Relaxed structures from a DFT study of the etch step (*O)3SiBr + HF(g) + H2O(g) → (*O)3SiF + HBr(g) + H2O(g) (HF replacing Br, with H2O as the proton's relay) on α-cristobalite SiO2(101) with 4.9 single silanols per nm²

They can include metastable forms, forms that only their symmetry keeps from distorting, and reference structures, such as a clean host or a free molecule. Many lattices were held, and may come from another functional. Learned potentials proposed many of the starting structures, and made any amorphous part.

A slab (1 Br, 1 F, 18 H, 64 O and 32 Si atoms), relaxed in r2SCAN+rVV10 with the first 40 atoms held:
116
Lattice="12.8567 0 0 -2.0524 12.6918 0 0 0 25" pbc="T T F"
H 7.08 2.814 6
H 3.353 5.987 6
H -0.375 9.16 6
H 8.755 12.333 6
H 1.73 0.184 6.474
H 10.859 3.357 6.474
H 7.132 6.53 6.474
H 3.405 9.703 6.474
O 5.86 1.102 7.332
O 2.133 4.275 7.332
O 11.262 7.448 7.332
O 7.535 10.621 7.332
Si 6.589 2.542 7.355
Si 2.862 5.715 7.355
Si -0.866 8.888 7.355
Si 8.264 12.061 7.355
Si 2.254 0.295 7.843
O 9.267 0.518 7.774
Si 11.383 3.467 7.843
O 5.539 3.691 7.774
Si 7.656 6.64 7.843
O 1.812 6.864 7.774
Si 3.929 9.813 7.843
O 10.941 10.037 7.774
O 0 2.816 7.898
O 9.129 5.989 7.898
O 5.402 9.162 7.898
O 1.675 12.335 7.898
Si 5.232 0.017 8.345
O 2.383 1.84 8.29
Si 1.505 3.19 8.345
O 11.512 5.013 8.29
Si 10.634 6.363 8.345
O 7.785 8.186 8.29
Si 6.907 9.536 8.345
O 4.058 11.358 8.29
O 7.806 2.577 8.414
O 4.078 5.75 8.414
O 0.351 8.923 8.414
O 9.481 12.096 8.414
Si 10.776 11.236 8.844
Si 9.113 1.721 8.854
O 10.41 2.681 8.865
Si 5.379 4.89 8.855
O 6.68 5.849 8.864
Si 1.65 8.064 8.852
O 2.951 9.024 8.866
O -0.773 12.189 8.87
O 5.217 0.643 9.837
O 1.511 3.857 9.808
O 10.679 7.029 9.81
O 6.908 10.173 9.83
O 5.206 4.29 10.346
O 1.464 7.476 10.344
O 10.528 10.64 10.322
O 8.991 1.15 10.365
O 9.23 5.358 11.197
Si 10.008 6.776 11.248
Si 4.622 0.444 11.324
O 0.204 2.159 11.313
Si 0.904 3.621 11.276
O 5.496 8.564 11.348
Si 6.301 9.963 11.31
O 1.82 11.706 11.403
O -0.162 4.78 11.636
O 8.983 7.973 11.587
O 3.608 1.643 11.7
O 5.316 11.201 11.664
Si 11.093 10.805 11.825
Si 9.508 1.399 11.885
Si 5.728 4.527 11.866
Si 1.981 7.667 11.869
O -0.291 10.153 11.924
O 7.201 3.903 12.091
O 3.447 7.033 12.071
O 10.971 0.779 12.175
O 9.617 2.969 12.234
O 5.858 6.1 12.187
O 2.107 9.233 12.249
O -1.596 12.363 12.217
O 2.111 3.727 12.338
Si 8.736 4.318 12.344
O 5.846 0.514 12.386
Si 12.539 1.078 12.404
O 11.168 6.794 12.375
Si 4.975 7.439 12.402
O 7.503 9.997 12.39
Si 1.204 10.562 12.37
Si 3.384 2.833 12.789
Si -0.371 5.94 12.754
O 0.927 6.898 12.829
Si 8.785 9.082 12.756
O 10.09 10.043 12.839
Si 5.118 12.366 12.766
O 8.448 0.649 12.853
O 4.701 3.766 12.86
O 8.941 5.02 13.801
O 0.004 1.629 13.91
O 5.081 7.97 13.923
O 1.098 11.085 13.906
H 0.928 1.922 14.048
O 2.886 2.265 14.217
H 9.833 4.956 14.175
O -0.751 5.294 14.199
O 8.441 8.356 14.165
H 8.728 7.442 14.281
H 5.953 8.194 14.27
H 1.876 11.399 14.387
H -0.134 4.689 14.62
H 3.367 1.645 14.805
Br 4.77 11.494 14.751
H -0.447 11.64 14.907
H 0.671 0.147 15.208
O -0.75 12.229 15.622
H 2.611 0.112 15.897
F 3.562 0.422 15.924

A slab (1 Br, 1 F, 18 H, 64 O and 32 Si atoms), relaxed in r2SCAN+rVV10 with the first 40 atoms held:
116
Lattice="12.8567 0 0 -2.0524 12.6918 0 0 0 25" pbc="T T F"
H 7.08 2.814 6
H 3.353 5.987 6
H -0.375 9.16 6
H 8.755 12.333 6
H 1.73 0.184 6.474
H 10.859 3.357 6.474
H 7.132 6.53 6.474
H 3.405 9.703 6.474
O 5.86 1.102 7.332
O 2.133 4.275 7.332
O 11.262 7.448 7.332
O 7.535 10.621 7.332
Si 6.589 2.542 7.355
Si 2.862 5.715 7.355
Si -0.866 8.888 7.355
Si 8.264 12.061 7.355
Si 2.254 0.295 7.843
O 9.267 0.518 7.774
Si 11.383 3.467 7.843
O 5.539 3.691 7.774
Si 7.656 6.64 7.843
O 1.812 6.864 7.774
Si 3.929 9.813 7.843
O 10.941 10.037 7.774
O 0 2.816 7.898
O 9.129 5.989 7.898
O 5.402 9.162 7.898
O 1.675 12.335 7.898
Si 5.232 0.017 8.345
O 2.383 1.84 8.29
Si 1.505 3.19 8.345
O 11.512 5.013 8.29
Si 10.634 6.363 8.345
O 7.785 8.186 8.29
Si 6.907 9.536 8.345
O 4.058 11.358 8.29
O 7.806 2.577 8.414
O 4.078 5.75 8.414
O 0.351 8.923 8.414
O 9.481 12.096 8.414
Si 9.109 1.722 8.848
O 10.409 2.679 8.865
Si 5.377 4.889 8.851
O 6.678 5.849 8.867
Si 1.65 8.066 8.86
O 2.957 9.018 8.866
Si 10.776 11.237 8.853
O -0.773 12.188 8.867
O 5.271 0.64 9.831
O 1.541 3.834 9.822
O 10.667 7.01 9.821
O 6.894 10.17 9.832
O 8.937 1.154 10.35
O 5.184 4.281 10.336
O 10.529 10.673 10.346
O 1.459 7.522 10.372
O 0.122 2.126 11.216
O 9.161 5.361 11.196
Si 4.599 0.387 11.273
Si 0.877 3.56 11.261
Si 9.98 6.758 11.253
O 5.476 8.545 11.337
Si 6.271 9.957 11.302
O 1.77 11.662 11.251
O 3.576 1.599 11.582
O -0.167 4.746 11.596
O 8.975 7.973 11.591
O 5.271 11.177 11.662
Si 9.432 1.403 11.871
Si 5.659 4.491 11.87
Si 1.91 7.706 11.922
Si 11.058 10.844 11.868
O -0.328 10.203 11.993
O 10.89 0.771 12.135
O 7.138 3.896 12.121
O 3.388 7.086 12.145
O 9.557 2.972 12.23
O 5.77 6.067 12.206
Si 8.676 4.32 12.346
O -1.664 12.402 12.279
O 5.758 0.437 12.408
Si 12.447 1.109 12.37
O 2.034 3.588 12.392
O 11.13 6.729 12.391
Si 4.938 7.433 12.384
O 2.017 9.259 12.359
O 7.461 9.984 12.39
Si 1.18 10.647 12.379
Si 3.348 2.707 12.744
Si -0.4 5.87 12.742
O 8.36 0.664 12.828
O 4.617 3.713 12.832
O 0.861 6.875 12.832
Si 8.753 9.083 12.752
Si 5.062 12.336 12.776
O 10.041 10.054 12.851
O -0.173 1.823 13.819
O 8.889 5.023 13.805
O 1.291 11.452 13.775
O 5.131 7.974 13.918
O 3.009 1.958 14.148
O 8.365 8.342 14.15
H 3.317 1.044 14.242
H 0.731 1.765 14.165
H -0.444 4.213 14.245
H 9.79 4.976 14.155
O -0.726 5.134 14.16
H 6.024 8.222 14.2
H 8.674 7.435 14.269
H 1.411 10.959 14.619
Br 4.842 11.455 14.769
H 3.693 8.068 14.889
O 2.774 8.032 15.232
H 2.147 9.265 15.716
H 2.7 7.242 15.774
F 1.685 10.095 15.977
